Relaxed structures: Fm-3m CaF2(110) on Fddd Sc2Se3(001)

2 cells of CaF2(110) on 1 of Sc2Se3(001), with [1-12] along [110]; the film is strained by +0.2% and −0.1% in the plane and +0.0% along its normal. The learned potential PET-MAD placed the film on the substrate, for up to three pairs of terminations. DFT then relaxed up to 6 Å on each side of the interface, with the rest of the substrate held and the rest of the film rigid, and the same atoms of each slab alone.

The strained slab of Fm-3m CaF2(110) alone (20 Ca and 40 F atoms), relaxed in r2SCAN+rVV10:
60
Lattice="6.6451 0 0 2.197 6.2713 0 0 0 30.72" pbc="T T F"
F 0.498 0.202 6.734
F 2.815 1.845 6.733
F 4.919 3.337 6.734
F 7.236 4.98 6.732
Ca 4.979 1.022 6.897
Ca 2.755 4.158 6.897
Ca 1.656 1.023 8.58
Ca 6.077 4.159 8.58
F 3.868 0.235 8.678
F 6.09 1.811 8.678
F 1.643 3.371 8.678
F 3.866 4.947 8.678
F 0.552 0.241 10.562
Ca 4.979 1.024 10.595
F 2.762 1.808 10.562
F 4.973 3.377 10.562
Ca 2.755 4.16 10.595
F 7.183 4.944 10.562
F 3.873 0.241 12.484
Ca 1.656 1.025 12.484
F 6.084 1.809 12.484
F 1.649 3.377 12.484
Ca 6.077 4.161 12.484
F 3.86 4.945 12.484
F 0.551 0.241 14.402
Ca 4.978 1.025 14.402
F 2.761 1.809 14.402
F 4.972 3.377 14.402
Ca 2.755 4.161 14.402
F 7.182 4.945 14.402
F 3.873 0.241 16.32
Ca 1.656 1.025 16.32
F 6.084 1.809 16.32
F 1.649 3.377 16.32
Ca 6.077 4.161 16.32
F 3.86 4.945 16.32
F 0.551 0.241 18.238
Ca 4.978 1.025 18.238
F 2.761 1.809 18.238
F 4.972 3.377 18.238
Ca 2.755 4.161 18.238
F 7.182 4.945 18.238
Ca 1.656 1.025 20.131
Ca 6.077 4.16 20.131
F 3.877 0.243 20.166
F 6.086 1.808 20.167
F 1.653 3.378 20.166
F 3.862 4.944 20.167
F 0.544 0.233 22.049
F 2.769 1.81 22.048
F 4.965 3.369 22.049
F 7.19 4.946 22.048
Ca 4.978 1.021 22.153
Ca 2.754 4.157 22.153
Ca 1.657 1.02 23.824
Ca 6.078 4.155 23.824
F 3.818 0.198 24.002
F 6.144 1.845 24.01
F 1.594 3.333 24.002
F 3.92 4.981 24.01
